Relaxed structures from a DFT study of the reaction Si-OH + H2 → Si-H + H2O of one molecule with one Si-OH bond in amorphous SiO2 with one OH group to six Si (modelled as Si36O75H6)

They can include metastable forms, forms that only their symmetry keeps from distorting, and reference structures, such as a clean host or a free molecule. Many lattices were held, and may come from another functional. Learned potentials proposed many of the starting structures, and made any amorphous part.

A cell of the film with the gas or its products, at a minimum along the reaction's path (8 H, 75 O and 36 Si atoms), relaxed in r2SCAN+rVV10:
119
Lattice="12.0737 -0.1073 0.0112 -0.1102 12.2191 0.2477 0.0128 0.2441 11.6212" pbc="T T T"
O 5.691 4.062 0.236
O 10.584 4.08 0.242
Si 4.117 4.376 0.217
Si 12.034 3.397 0.333
O 5.158 8.506 0.618
O 11.855 1.852 0.72
O 7.714 2.444 0.698
Si 11.238 7.511 0.674
O 2.643 9.221 0.785
Si 7.333 0.887 0.925
Si 7.163 3.948 0.879
O 7.757 8.332 0.933
O 5.724 0.701 0.981
O 10.359 8.731 1.264
O 0.849 4.261 1.472
Si 4.046 9.148 1.585
O 3.498 4.165 1.695
O 3.243 0.582 1.843
H 0.107 5.889 1.836
O 10.26 12.091 1.886
Si 11.456 0.989 2.028
O 11.814 6.679 1.95
Si 8.904 8.696 1.974
O 4.573 10.609 2.033
Si 4.621 12.195 2.279
O 7.954 0.448 2.383
O 7.118 4.402 2.423
O 0.694 0.319 2.519
Si 2.107 3.99 2.5
O 8.546 10.15 2.554
O 3.812 8.227 2.888
Si 9.067 11.629 2.872
Si 2.121 0.903 2.959
O 2.001 2.511 3.119
H 0.759 7.748 3.089
O 10.866 1.979 3.172
O 8.915 7.589 3.154
O 5.264 0.318 3.513
O 1.973 5.079 3.659
O 1.223 8.385 3.665
Si 7.311 3.876 3.939
O 8.823 3.354 4.109
Si 2.756 8.261 4.131
O 6.273 2.675 4.187
O 2.494 0.213 4.356
O 9.651 11.617 4.39
Si 10.265 2.735 4.461
Si 5.697 1.288 4.728
Si 9.494 7.584 4.666
O 10.689 6.515 4.791
O 11.261 3.947 4.856
O 7.005 5.07 4.965
O 10.051 9.063 5.004
O 3.068 9.574 5.019
O 3.04 6.961 5.059
Si 2.276 5.549 5.194
O 6.814 0.527 5.632
O 4.375 1.554 5.63
Si 9.567 10.493 5.554
O 10.122 1.753 5.742
Si 11.362 5.345 5.673
O 8.308 7.233 5.695
O 5.5 10.398 5.68
Si 3.078 0.594 5.808
O 0.844 5.742 5.937
O 3.219 4.503 5.966
O 8.037 10.443 6.047
Si 7.266 6.096 6.181
Si 4.004 10.055 6.222
Si 6.678 11.22 6.414
O 1.913 1.408 6.557
O 5.87 6.784 6.599
H 2.902 3.981 6.715
O 3.425 11.456 6.814
O 10.474 10.821 6.865
O 10.582 5.258 7.087
H 0.333 10.38 7.11
O 4.207 8.872 7.305
Si 10.195 1.869 7.358
O 7.94 5.315 7.44
Si 5.334 7.789 7.75
O 1.063 10.458 7.742
O 11.75 2.114 7.757
O 9.305 3.106 7.882
O 9.6 0.526 8.041
Si 1.22 1.8 7.953
Si 9.344 4.721 7.979
O 6.506 11.181 8.043
O 6.671 8.59 8.227
Si 9.955 11.194 8.386
O 2.074 3.073 8.493
O 1.307 0.542 8.949
O 4.606 6.896 8.873
Si 7.171 9.966 8.908
O 8.777 10.201 8.866
Si 0.737 11.202 9.145
O 2.36 5.584 9.288
O 11.199 11.029 9.39
O 9.586 5.151 9.509
H 4.516 12.183 9.689
Si 2.13 4.056 9.771
Si 3.38 6.716 9.888
H 4.233 0.304 9.976
O 2.641 8.119 10.117
O 1.54 10.501 10.332
O 0.705 3.907 10.524
O 6.73 9.927 10.48
O 6.68 7.284 10.608
O 3.341 3.652 10.783
H 7.121 6.512 11
Si 9.659 5.389 11.089
Si 1.814 9.114 11.082
O 7.974 0.249 11.35
O 3.876 6.14 11.332
H 7.385 11.684 11.283
O 10.263 6.854 11.37
O 0.398 8.415 11.408
Si 6.58 8.624 11.486
O 8.155 5.222 11.697

A cell of the film with the gas or its products, at a minimum along the reaction's path (8 H, 75 O and 36 Si atoms), relaxed in r2SCAN+rVV10:
119
Lattice="12.0737 -0.1073 0.0112 -0.1102 12.2191 0.2477 0.0128 0.2441 11.6212" pbc="T T T"
O 8.087 5.068 0.123
O 10.439 4.001 0.323
O 5.594 4.183 0.296
Si 4.021 4.472 0.269
Si 11.935 3.435 0.384
O 11.872 1.865 0.729
Si 11.236 7.491 0.72
O 5.111 8.634 0.748
O 7.587 2.555 0.769
O 2.59 9.354 0.799
Si 7.218 0.992 0.919
Si 7.08 4.085 0.92
O 7.69 8.237 0.861
O 5.61 0.784 0.998
O 10.27 8.68 1.225
O 0.722 4.308 1.544
O 3.381 4.237 1.736
Si 3.954 9.262 1.658
O 3.143 0.698 1.899
Si 8.805 8.678 1.911
O 10.195 12.141 1.86
Si 11.389 1.032 2.029
H 0.055 5.927 1.964
O 11.807 6.738 2.045
Si 4.631 0.088 2.076
O 4.456 10.719 2.131
O 7.86 0.466 2.337
O 8.464 10.172 2.409
Si 1.996 4.059 2.55
O 7.026 4.53 2.476
O 0.603 0.37 2.598
Si 8.973 11.645 2.795
O 3.67 8.337 2.947
Si 2.024 0.984 3.024
O 10.781 2.059 3.132
O 1.898 2.592 3.204
O 8.801 7.641 3.158
H 0.641 7.84 3.16
O 5.179 0.43 3.551
O 1.868 5.166 3.692
O 1.087 8.49 3.74
Si 7.24 3.957 3.969
O 8.743 3.403 4.104
O 6.193 2.765 4.223
Si 2.623 8.369 4.194
O 9.517 11.628 4.328
O 2.416 0.291 4.415
Si 10.187 2.786 4.44
Si 9.385 7.639 4.667
Si 5.614 1.385 4.77
O 10.569 6.56 4.806
O 11.162 4 4.889
O 9.943 9.116 5.007
O 6.965 5.106 5.058
O 2.92 7.064 5.114
O 2.934 9.675 5.094
Si 2.183 5.639 5.222
Si 9.45 10.552 5.532
O 6.715 0.604 5.676
O 4.29 1.661 5.674
O 10.075 1.757 5.689
Si 11.261 5.404 5.697
O 8.201 7.319 5.716
O 5.384 10.479 5.71
Si 2.999 0.692 5.861
O 3.189 4.654 5.998
O 0.744 5.799 5.96
O 7.926 10.513 6.053
Si 7.187 6.173 6.238
Si 3.895 10.148 6.279
H 2.917 3.809 6.375
Si 6.572 11.292 6.439
O 1.85 1.55 6.591
O 5.78 6.855 6.643
O 10.367 10.904 6.832
O 3.341 11.559 6.882
O 10.496 5.35 7.123
H 0.274 10.428 7.094
Si 10.104 1.939 7.3
O 4.107 8.95 7.351
O 7.879 5.478 7.546
O 11.643 2.215 7.745
O 9.164 3.177 7.723
O 0.983 10.496 7.75
Si 5.228 7.862 7.783
O 9.515 0.615 8.022
Si 1.109 1.901 7.981
Si 9.27 4.766 8.006
O 6.389 11.235 8.067
O 6.572 8.651 8.283
Si 9.858 11.283 8.353
O 1.946 3.147 8.577
O 8.672 10.31 8.844
O 1.181 0.604 8.927
H 8.184 7.56 8.873
O 4.565 6.976 8.955
Si 7.074 10.05 8.953
Si 0.634 11.26 9.138
O 2.276 5.689 9.328
O 11.093 11.074 9.36
O 9.577 4.991 9.562
H 9.481 8 9.603
O 8.597 7.638 9.745
Si 2.027 4.162 9.821
Si 3.298 6.806 9.938
O 2.598 8.234 10.137
O 1.423 10.576 10.345
O 6.654 10.005 10.525
O 0.608 4.05 10.589
H 6.266 7.458 10.697
O 3.25 3.761 10.822
Si 9.592 5.366 11.126
Si 1.756 9.21 11.113
O 7.838 0.418 11.286
H 7.304 11.801 11.28
O 3.777 6.244 11.391
O 10.413 6.733 11.392
O 0.378 8.464 11.475
Si 6.452 8.656 11.489

A cell of the film after the reaction, with the volatile product taken out (6 H, 74 O and 36 Si atoms), relaxed in r2SCAN+rVV10:
116
Lattice="12.0737 -0.1073 0.0112 -0.1102 12.2191 0.2477 0.0128 0.2441 11.6212" pbc="T T T"
O 5.589 4.122 0.289
O 10.482 4.156 0.257
Si 4.022 4.437 0.275
Si 11.93 3.477 0.355
O 11.754 1.926 0.736
Si 11.157 7.576 0.67
O 5.082 8.612 0.713
O 7.618 2.537 0.751
O 2.542 9.265 0.813
Si 7.231 0.98 0.94
Si 7.075 4.053 0.907
O 7.7 8.312 0.878
O 5.621 0.785 0.996
O 10.279 8.8 1.256
O 0.739 4.327 1.51
Si 3.929 9.24 1.64
O 3.389 4.229 1.748
O 3.143 0.725 1.884
H 0.017 5.967 1.859
Si 8.814 8.736 1.944
O 10.17 12.148 1.898
Si 11.346 1.065 2.043
O 11.742 6.766 1.956
Si 4.62 0.083 2.052
O 4.413 10.72 2.059
O 7.851 0.497 2.386
Si 1.991 4.072 2.543
O 7.027 4.501 2.458
O 8.43 10.199 2.495
O 0.59 0.418 2.561
Si 8.959 11.671 2.856
Si 2.015 1.003 3.006
O 3.7 8.341 2.957
O 8.835 7.649 3.143
H 0.663 7.836 3.129
O 10.729 2.054 3.176
O 1.882 2.608 3.204
O 5.175 0.387 3.535
O 1.852 5.183 3.68
O 1.113 8.458 3.733
Si 7.213 3.962 3.966
O 6.208 2.729 4.198
O 8.735 3.474 4.166
Si 2.646 8.344 4.2
O 2.406 0.283 4.386
O 9.524 11.646 4.381
Si 10.166 2.813 4.48
Si 5.623 1.351 4.745
Si 9.407 7.631 4.659
O 10.605 6.567 4.795
O 11.19 4.002 4.877
O 6.854 5.133 5.004
O 9.954 9.111 5.011
O 2.947 7.037 5.112
O 2.943 9.636 5.122
Si 2.189 5.623 5.218
O 4.299 1.633 5.646
Si 9.461 10.538 5.56
O 6.725 0.577 5.656
Si 11.278 5.404 5.69
O 8.213 7.277 5.68
O 5.391 10.459 5.72
Si 3.001 0.674 5.832
O 10.031 1.816 5.752
O 3.185 4.611 5.969
O 0.76 5.793 5.973
O 7.935 10.48 6.07
Si 7.166 6.163 6.202
Si 3.906 10.128 6.299
H 2.893 3.795 6.39
Si 6.585 11.271 6.439
O 1.855 1.538 6.562
O 5.793 6.886 6.651
O 10.374 10.879 6.864
O 3.337 11.547 6.867
O 10.486 5.327 7.098
H 0.272 10.371 7.108
Si 10.112 1.934 7.369
O 4.146 8.961 7.399
O 7.849 5.383 7.456
O 0.994 10.452 7.748
O 11.669 2.168 7.769
Si 5.274 7.869 7.823
O 9.224 3.172 7.893
Si 1.141 1.868 7.969
Si 9.254 4.788 7.997
O 9.523 0.589 8.053
O 6.418 11.23 8.068
O 6.619 8.632 8.35
Si 9.88 11.259 8.39
O 1.983 3.115 8.561
O 1.249 0.569 8.907
O 8.702 10.28 8.899
O 4.602 6.973 8.986
Si 7.099 10.052 8.964
Si 0.671 11.234 9.132
O 2.318 5.646 9.311
O 11.134 11.081 9.378
O 9.489 5.219 9.524
Si 2.049 4.125 9.808
Si 3.318 6.773 9.938
O 2.579 8.18 10.137
O 1.477 10.557 10.334
O 6.662 10.038 10.539
O 0.619 4.013 10.557
H 6.407 7.494 10.689
O 3.245 3.72 10.838
Si 9.545 5.464 11.108
Si 1.735 9.17 11.093
O 7.868 0.37 11.343
H 7.314 11.772 11.31
O 3.792 6.209 11.392
O 10.184 6.921 11.37
O 0.314 8.477 11.396
Si 6.459 8.697 11.507
O 8.062 5.306 11.725

A cell of the film after the reaction, with the volatile product taken out (6 H, 74 O and 36 Si atoms), relaxed in r2SCAN+rVV10:
116
Lattice="12.0737 -0.1073 0.0112 -0.1102 12.2191 0.2477 0.0128 0.2441 11.6212" pbc="T T T"
O 5.585 4.121 0.287
O 10.476 4.149 0.262
Si 4.019 4.44 0.273
Si 11.927 3.478 0.355
O 11.76 1.926 0.732
O 7.616 2.536 0.747
Si 11.158 7.576 0.665
O 5.08 8.626 0.717
O 2.535 9.266 0.817
Si 7.239 0.978 0.936
Si 7.073 4.052 0.903
O 7.696 8.312 0.88
O 5.629 0.772 0.992
O 10.276 8.797 1.251
O 0.734 4.328 1.511
Si 3.922 9.245 1.645
O 3.386 4.234 1.746
O 3.155 0.745 1.887
H 0.021 5.97 1.858
Si 8.813 8.735 1.943
O 10.181 12.144 1.897
Si 11.355 1.064 2.041
O 11.75 6.77 1.952
Si 4.625 0.087 2.055
O 4.398 10.725 2.071
O 7.862 0.499 2.382
Si 1.989 4.078 2.542
O 7.024 4.5 2.454
O 8.434 10.199 2.493
O 0.603 0.421 2.555
Si 8.968 11.67 2.854
Si 2.024 1.013 3.007
O 3.696 8.34 2.959
O 8.834 7.649 3.144
H 0.665 7.839 3.132
O 10.738 2.051 3.173
O 1.883 2.616 3.21
O 5.187 0.393 3.534
O 1.847 5.193 3.675
O 1.111 8.458 3.742
Si 7.22 3.966 3.962
O 6.217 2.734 4.206
O 8.743 3.479 4.152
Si 2.645 8.345 4.205
O 2.414 0.288 4.386
O 9.53 11.645 4.38
Si 10.171 2.813 4.474
Si 5.632 1.354 4.747
Si 9.41 7.631 4.658
O 10.606 6.563 4.791
O 11.196 3.999 4.876
O 6.867 5.139 5
O 9.961 9.11 5.008
O 2.95 7.038 5.117
O 2.944 9.638 5.125
Si 2.189 5.624 5.214
O 4.307 1.636 5.647
Si 9.466 10.536 5.557
O 6.733 0.578 5.658
O 10.026 1.818 5.747
Si 11.281 5.402 5.688
O 8.22 7.282 5.685
O 5.393 10.464 5.714
Si 3.008 0.677 5.833
O 3.188 4.607 5.955
O 0.762 5.793 5.972
O 7.938 10.476 6.064
Si 7.172 6.166 6.202
H 2.908 3.761 6.321
Si 3.91 10.131 6.298
Si 6.59 11.27 6.435
O 1.865 1.546 6.561
O 5.798 6.886 6.65
O 10.377 10.877 6.862
O 3.341 11.549 6.867
O 10.488 5.324 7.096
H 0.275 10.367 7.109
Si 10.112 1.933 7.363
O 4.154 8.965 7.398
O 7.852 5.383 7.455
O 0.997 10.452 7.748
O 11.67 2.165 7.758
Si 5.277 7.869 7.822
O 9.225 3.17 7.892
O 9.523 0.588 8.047
Si 1.142 1.871 7.966
Si 9.257 4.786 7.996
O 6.42 11.225 8.065
O 6.623 8.628 8.352
Si 9.882 11.258 8.388
O 1.976 3.119 8.564
O 1.251 0.571 8.902
O 8.705 10.279 8.898
O 4.6 6.974 8.981
Si 7.102 10.05 8.963
Si 0.674 11.236 9.13
O 2.315 5.652 9.312
O 11.136 11.083 9.377
O 9.493 5.215 9.524
Si 2.044 4.132 9.808
Si 3.318 6.777 9.937
O 2.583 8.186 10.139
O 1.48 10.562 10.334
O 6.665 10.04 10.539
O 0.613 4.024 10.557
H 6.396 7.498 10.694
O 3.239 3.726 10.837
Si 9.545 5.46 11.108
Si 1.734 9.174 11.092
O 7.88 0.369 11.34
H 7.324 11.773 11.305
O 3.794 6.213 11.39
O 10.187 6.915 11.37
O 0.311 8.48 11.387
Si 6.455 8.702 11.509
O 8.059 5.305 11.721

A cell of the film after the gas was taken out (6 H, 75 O and 36 Si atoms), relaxed in r2SCAN+rVV10:
117
Lattice="12.0737 -0.1073 0.0112 -0.1102 12.2191 0.2477 0.0128 0.2441 11.6212" pbc="T T T"
O 5.689 4.062 0.236
O 10.582 4.08 0.243
Si 4.116 4.377 0.217
Si 12.033 3.398 0.334
O 5.158 8.507 0.621
O 11.854 1.853 0.72
O 7.711 2.443 0.698
Si 11.237 7.511 0.674
O 2.642 9.216 0.786
Si 7.335 0.884 0.924
Si 7.161 3.947 0.88
O 7.757 8.332 0.934
O 5.726 0.69 0.975
O 10.359 8.732 1.264
O 0.848 4.263 1.472
Si 4.044 9.145 1.587
O 3.496 4.168 1.695
O 3.245 0.585 1.843
H 0.106 5.89 1.837
O 10.261 12.091 1.887
Si 11.456 0.99 2.028
O 11.814 6.68 1.951
Si 8.904 8.697 1.974
O 4.568 10.607 2.036
Si 4.621 12.193 2.278
O 7.955 0.448 2.384
O 7.119 4.402 2.423
O 0.695 0.32 2.517
Si 2.105 3.992 2.501
O 8.546 10.15 2.554
O 3.81 8.224 2.89
Si 9.068 11.63 2.872
Si 2.122 0.905 2.957
O 1.999 2.513 3.118
H 0.758 7.749 3.09
O 10.866 1.98 3.172
O 8.917 7.59 3.154
O 5.266 0.319 3.51
O 1.972 5.08 3.659
O 1.222 8.385 3.668
Si 7.311 3.876 3.939
O 8.823 3.354 4.11
Si 2.755 8.261 4.133
O 6.273 2.675 4.186
O 2.493 0.214 4.353
O 9.651 11.618 4.391
Si 10.265 2.736 4.462
Si 5.698 1.287 4.726
Si 9.496 7.585 4.666
O 10.69 6.516 4.792
O 11.261 3.948 4.856
O 7.005 5.07 4.965
O 10.052 9.065 5.004
O 3.068 9.574 5.019
O 3.038 6.961 5.062
Si 2.276 5.548 5.194
O 6.814 0.527 5.632
O 4.375 1.553 5.628
Si 9.566 10.494 5.555
O 10.124 1.754 5.743
Si 11.362 5.345 5.674
O 8.309 7.233 5.695
O 5.499 10.401 5.68
Si 3.077 0.595 5.806
O 0.845 5.741 5.939
O 3.219 4.501 5.965
O 8.036 10.443 6.047
Si 7.266 6.098 6.18
Si 4.004 10.057 6.223
Si 6.678 11.221 6.415
O 1.913 1.411 6.554
O 5.871 6.787 6.598
H 2.902 3.979 6.713
O 3.422 11.457 6.814
O 10.473 10.821 6.866
O 10.582 5.259 7.088
H 0.333 10.374 7.11
O 4.207 8.874 7.305
Si 10.195 1.868 7.359
O 7.94 5.316 7.439
Si 5.334 7.791 7.749
O 1.062 10.45 7.742
O 11.75 2.109 7.76
O 9.306 3.107 7.882
O 9.598 0.526 8.042
Si 1.221 1.799 7.951
Si 9.344 4.722 7.979
O 6.508 11.183 8.044
O 6.67 8.592 8.23
Si 9.955 11.194 8.387
O 2.073 3.073 8.493
O 1.317 0.537 8.943
O 4.606 6.895 8.871
Si 7.17 9.969 8.909
O 8.777 10.202 8.869
Si 0.739 11.199 9.143
O 2.359 5.584 9.286
O 11.201 11.031 9.389
O 9.585 5.151 9.509
Si 2.128 4.057 9.77
Si 3.379 6.715 9.886
O 2.641 8.118 10.115
O 1.543 10.5 10.331
O 0.703 3.909 10.523
O 6.73 9.929 10.482
O 6.678 7.285 10.61
O 3.339 3.653 10.783
H 7.119 6.513 11
Si 9.658 5.389 11.09
Si 1.814 9.111 11.082
O 3.875 6.141 11.33
H 7.401 11.679 11.286
O 7.982 0.249 11.35
O 10.261 6.854 11.371
O 0.397 8.414 11.407
Si 6.58 8.625 11.487
O 8.153 5.221 11.697

A cell of the film with the gas or its products, at a minimum along the reaction's path (8 H, 75 O and 36 Si atoms), relaxed in r2SCAN+rVV10:
119
Lattice="11.6697 0.0801 -0.1627 0.0801 11.7104 -0.3259 -0.1618 -0.3244 12.2447" pbc="T T T"
O 9.514 11.704 -0.371
O 8.047 6.924 -0.152
O 2.012 2.775 -0.044
Si 1.977 4.37 0.183
O 1.616 8.596 0.21
Si 1.706 1.225 0.256
O 0.132 0.989 0.372
Si 5.386 2.61 0.511
O 9.645 2.566 0.482
O 6.988 2.684 0.689
O 4.883 1.09 0.787
Si 10.301 1.09 0.785
Si 8.309 7.065 1.427
O 2.415 0.732 1.621
O 4.672 3.562 1.593
O 2.247 4.673 1.747
O 9.712 6.309 1.794
Si 1.31 8.623 1.807
O 4.356 10.648 1.885
Si 3.977 0.495 2.004
O 8.485 8.583 2.003
O 0.337 9.886 2.091
O 7.023 6.398 2.185
O 0.588 7.208 2.185
O 10.308 0.852 2.382
Si 3.686 4.505 2.463
O 4.393 5.932 2.579
O 5.304 8.367 2.659
O 2.681 8.76 2.665
Si 10.937 6.763 2.783
Si 4.128 9.434 2.928
H 0.437 10.441 2.877
Si 5.668 6.824 2.966
O 4.256 1.266 3.379
Si 9.03 8.82 3.525
O 11.279 5.482 3.694
O 10.408 7.989 3.711
Si 10.689 1.324 3.879
O 10.986 2.912 3.894
O 3.416 3.779 3.871
O 9.239 10.36 3.895
O 0.387 0.453 4.498
Si 3.825 2.346 4.487
O 4.232 9.97 4.46
Si 10.697 4.316 4.63
O 5.888 6.625 4.56
O 7.976 8.198 4.563
O 7.021 0.022 4.919
O 9.507 1.036 4.948
Si 8.643 11.454 4.939
O 9.102 4.471 4.971
O 2.566 1.793 5.327
O 5.141 2.547 5.379
Si 6.974 7.382 5.493
H 6.317 0.118 5.576
Si 1.442 0.708 5.721
O 2.241 11.016 5.784
Si 3.767 10.461 5.926
O 11.461 4.389 6.06
Si 8.285 4.762 6.352
O 7.722 6.263 6.368
O 6.291 8.445 6.468
O 8.805 10.963 6.485
O 7.111 3.699 6.618
Si 5.553 3.308 6.73
O 4.635 -0.015 6.79
O 4.613 4.618 6.876
O 0.629 1.319 6.962
O 3.922 9.289 7.036
Si 10.944 4.584 7.583
O 9.326 4.699 7.599
Si 5.198 8.467 7.649
O 11 10.232 7.745
Si 9.7 11.197 7.81
O 5.312 2.26 7.945
O 2.457 5.813 7.921
O 1.01 8.096 7.912
O 10.06 1.047 8.118
Si 4.048 5.551 8.068
O 4.754 6.985 8.055
Si 4.709 0.793 8.224
Si 11.514 1.723 8.166
O 11.561 5.886 8.266
O 11.352 3.292 8.441
Si 1.258 6.645 8.604
Si 0.564 9.452 8.681
O 1.839 10.449 8.696
O 3.225 0.88 8.876
O 5.911 9.143 8.919
H 8.171 5.68 9.086
H 2.505 3.128 9.17
O 8.932 10.933 9.198
O 5.644 0.028 9.276
H 1.885 3.47 9.39
O 4.381 4.722 9.401
O 0.675 1.063 9.578
O 7.354 5.844 9.578
Si 2.019 0.176 9.684
Si 5.746 10.41 9.9
O 1.527 6.908 10.184
O 0.173 9.133 10.227
O 4.38 10.11 10.685
O 7.974 1.406 10.765
Si 8.268 -0.201 10.918
O 7.011 10.649 10.884
Si 4.464 4.397 10.959
Si 7.273 5.443 11.137
Si 0.59 7.851 11.148
H 3.885 10.778 11.176
O 2.244 0.065 11.29
O 4.798 2.818 11.27
O 8.108 4.05 11.367
O 10.885 7.192 11.407
O 3.029 4.75 11.622
O 5.709 5.25 11.56
H 11.031 6.287 11.732
H 11.304 4.023 11.833
Si 8.091 2.542 11.929
O 0.351 4.595 11.975

A cell of the film with the gas or its products, at a minimum along the reaction's path (8 H, 75 O and 36 Si atoms), relaxed in r2SCAN+rVV10:
119
Lattice="11.6697 0.0801 -0.1627 0.0801 11.7104 -0.3259 -0.1618 -0.3244 12.2447" pbc="T T T"
O 9.578 11.635 -0.452
H 10.985 6.8 -0.33
O 8.06 6.886 -0.227
Si 1.696 1.393 0.14
Si 1.941 4.523 0.065
O 1.617 8.503 0.117
O 0.136 1.045 0.229
Si 5.373 2.57 0.412
O 9.588 2.482 0.47
O 6.974 2.6 0.587
O 4.851 1.047 0.694
Si 10.341 1.034 0.7
H 10.773 3.734 0.803
O 11.594 4.186 1.075
Si 8.289 7.081 1.351
O 4.692 3.535 1.498
O 2.374 0.989 1.566
O 2.299 4.757 1.64
O 9.669 6.298 1.738
Si 1.284 8.574 1.703
O 4.133 10.648 1.75
Si 3.89 0.526 1.915
O 8.503 8.605 1.908
O 0.33 9.863 1.94
O 7.01 6.448 2.132
O 0.523 7.18 2.068
H 0.101 3.84 2.151
O 10.413 0.802 2.295
Si 3.709 4.494 2.357
O 5.245 8.388 2.514
O 4.441 5.896 2.569
O 2.623 8.687 2.609
Si 10.904 6.735 2.713
H 0.399 10.397 2.743
Si 4.047 9.426 2.811
Si 5.655 6.871 2.91
O 4.31 1.214 3.294
Si 9.048 8.858 3.432
O 11.288 5.478 3.639
O 10.381 7.96 3.647
O 3.401 3.719 3.738
Si 10.793 1.309 3.777
O 11.098 2.907 3.751
O 9.342 10.392 3.787
O 4.205 9.967 4.336
O 0.48 0.438 4.409
Si 3.88 2.32 4.377
Si 10.747 4.274 4.549
O 5.889 6.749 4.511
O 7.944 8.35 4.481
O 9.603 1.07 4.847
O 7.131 0.037 4.874
O 9.152 4.364 4.867
Si 8.76 11.475 4.857
O 5.219 2.551 5.227
O 2.662 1.75 5.262
Si 7.035 7.437 5.422
H 6.417 0.061 5.526
Si 1.511 0.698 5.652
Si 3.793 10.424 5.83
O 2.267 10.996 5.759
O 11.516 4.342 5.967
Si 8.346 4.752 6.23
O 7.883 6.284 6.153
O 8.979 10.995 6.397
O 7.121 3.766 6.515
O 6.396 8.403 6.523
Si 5.591 3.286 6.601
O 4.682 -0.065 6.673
O 0.679 1.366 6.845
O 4.576 4.538 6.755
O 3.962 9.214 6.895
O 9.375 4.643 7.488
Si 11.001 4.587 7.485
Si 5.189 8.385 7.588
O 11.19 10.31 7.653
Si 9.864 11.24 7.728
O 5.435 2.203 7.794
O 2.43 5.735 7.823
O 1.141 8.124 7.828
O 4.737 6.889 7.936
Si 4.02 5.457 7.959
Si 4.835 0.742 8.103
O 10.185 1.102 8.089
O 11.534 5.967 8.084
Si -0.021 1.694 8.257
O 11.511 3.352 8.374
Si 1.273 6.643 8.484
Si 0.702 9.474 8.619
O 1.997 10.434 8.727
O 3.404 0.857 8.85
O 5.761 9.033 8.938
O 5.847 -0.072 9.05
H 8.315 5.558 9
O 9.093 10.916 9.101
O 4.339 4.598 9.274
O 0.861 1.099 9.448
O 7.507 5.795 9.48
Si 2.18 0.189 9.665
Si 5.832 10.395 9.783
O 1.506 6.85 10.077
O 0.215 9.096 10.126
Si 8.453 11.45 10.482
O 8.03 1.341 10.678
O 4.487 10.397 10.656
O 7.136 10.551 10.728
Si 4.497 4.348 10.847
Si 7.343 5.395 11.032
Si 0.589 7.802 11.046
O 4.825 2.764 11.163
O 2.294 0.169 11.274
O 8.145 3.989 11.31
O 10.842 7.202 11.278
H 4.411 11.078 11.34
O 5.771 5.204 11.376
O 3.15 4.772 11.587
H 0.731 4.964 11.661
Si 8.081 2.473 11.846
O 1.784 2.602 11.99

A cell of the film after the reaction, with the volatile product taken out (6 H, 74 O and 36 Si atoms), relaxed in r2SCAN+rVV10:
116
Lattice="11.6697 0.0801 -0.1627 0.0801 11.7104 -0.3259 -0.1618 -0.3244 12.2447" pbc="T T T"
O 9.585 11.651 -0.411
O 8.027 6.916 -0.24
H 10.877 6.914 -0.243
Si 1.991 4.505 0.132
Si 1.71 1.355 0.199
O 1.643 8.472 0.155
O 0.165 0.974 0.302
O 9.644 2.504 0.518
Si 5.41 2.557 0.45
O 7.004 2.643 0.636
O 4.916 1.024 0.72
Si 10.352 1.047 0.75
Si 8.307 7.082 1.334
O 4.67 3.501 1.52
O 2.436 0.942 1.593
O 9.731 6.326 1.635
O 2.283 4.708 1.715
Si 1.323 8.571 1.744
O 4.211 10.625 1.788
Si 3.959 0.5 1.941
O 8.513 8.594 1.923
O 0.372 9.854 1.992
O 7.059 6.415 2.144
O 0.554 7.185 2.119
O 10.398 0.756 2.336
Si 3.719 4.464 2.408
O 5.29 8.349 2.539
O 4.465 5.869 2.55
O 2.673 8.679 2.635
Si 10.911 6.715 2.703
Si 4.106 9.401 2.845
H 0.477 10.432 2.761
Si 5.691 6.827 2.916
O 4.37 1.209 3.312
O 11.276 5.395 3.527
Si 9.038 8.827 3.457
O 10.339 7.88 3.679
Si 10.815 1.248 3.81
O 11.17 2.823 3.796
O 3.448 3.709 3.801
O 9.369 10.345 3.838
O 0.492 0.34 4.425
Si 3.904 2.286 4.408
O 4.27 9.935 4.373
Si 10.787 4.219 4.499
O 5.908 6.676 4.517
O 7.9 8.348 4.483
O 9.188 4.285 4.833
O 7.157 -0.004 4.907
O 9.635 1.023 4.896
Si 8.785 11.436 4.902
O 2.667 1.693 5.244
O 5.221 2.515 5.286
Si 7.051 7.38 5.426
H 6.444 0.046 5.559
Si 1.53 0.632 5.654
O 2.307 10.945 5.774
O 11.555 4.392 5.915
Si 3.84 10.4 5.861
O 7.96 6.242 6.098
Si 8.392 4.7 6.192
O 8.995 10.969 6.447
O 7.145 3.75 6.5
Si 5.617 3.282 6.635
O 6.415 8.295 6.567
O 4.707 -0.07 6.703
O 0.707 1.307 6.849
O 4.616 4.548 6.795
O 4.015 9.201 6.936
Si 11.037 4.587 7.437
O 9.412 4.593 7.455
Si 5.222 8.353 7.641
O 11.205 10.302 7.71
O 5.472 2.206 7.836
Si 9.882 11.24 7.772
O 2.432 5.72 7.86
O 1.179 8.125 7.885
Si 4.021 5.444 8
O 4.723 6.884 8.039
Si 4.863 0.744 8.129
O 10.214 1.101 8.105
O 11.534 5.972 8.062
Si 0.01 1.687 8.249
O 11.575 3.354 8.314
Si 1.27 6.63 8.516
Si 0.734 9.48 8.663
O 2.019 10.456 8.751
O 3.43 0.874 8.869
H 8.293 5.527 9.006
O 5.828 9.028 8.962
O 5.867 -0.074 9.078
O 9.104 10.946 9.146
O 4.315 4.554 9.303
O 0.886 1.124 9.464
O 7.481 5.757 9.481
Si 2.202 0.212 9.682
Si 5.859 10.392 9.809
O 1.459 6.797 10.121
O 0.272 9.107 10.177
O 8.045 1.371 10.736
O 4.496 10.371 10.657
O 7.146 10.575 10.77
Si 8.383 -0.231 10.855
Si 4.499 4.321 10.871
Si 7.334 5.39 11.045
Si 0.592 7.799 11.09
O 4.819 2.747 11.208
O 2.33 0.207 11.292
O 10.819 7.259 11.315
H 4.397 11.057 11.334
O 8.16 4.013 11.356
O 5.758 5.192 11.396
O 3.129 4.758 11.596
Si 8.138 2.501 11.912
H 0.605 4.867 11.977
O 1.697 2.595 12.103
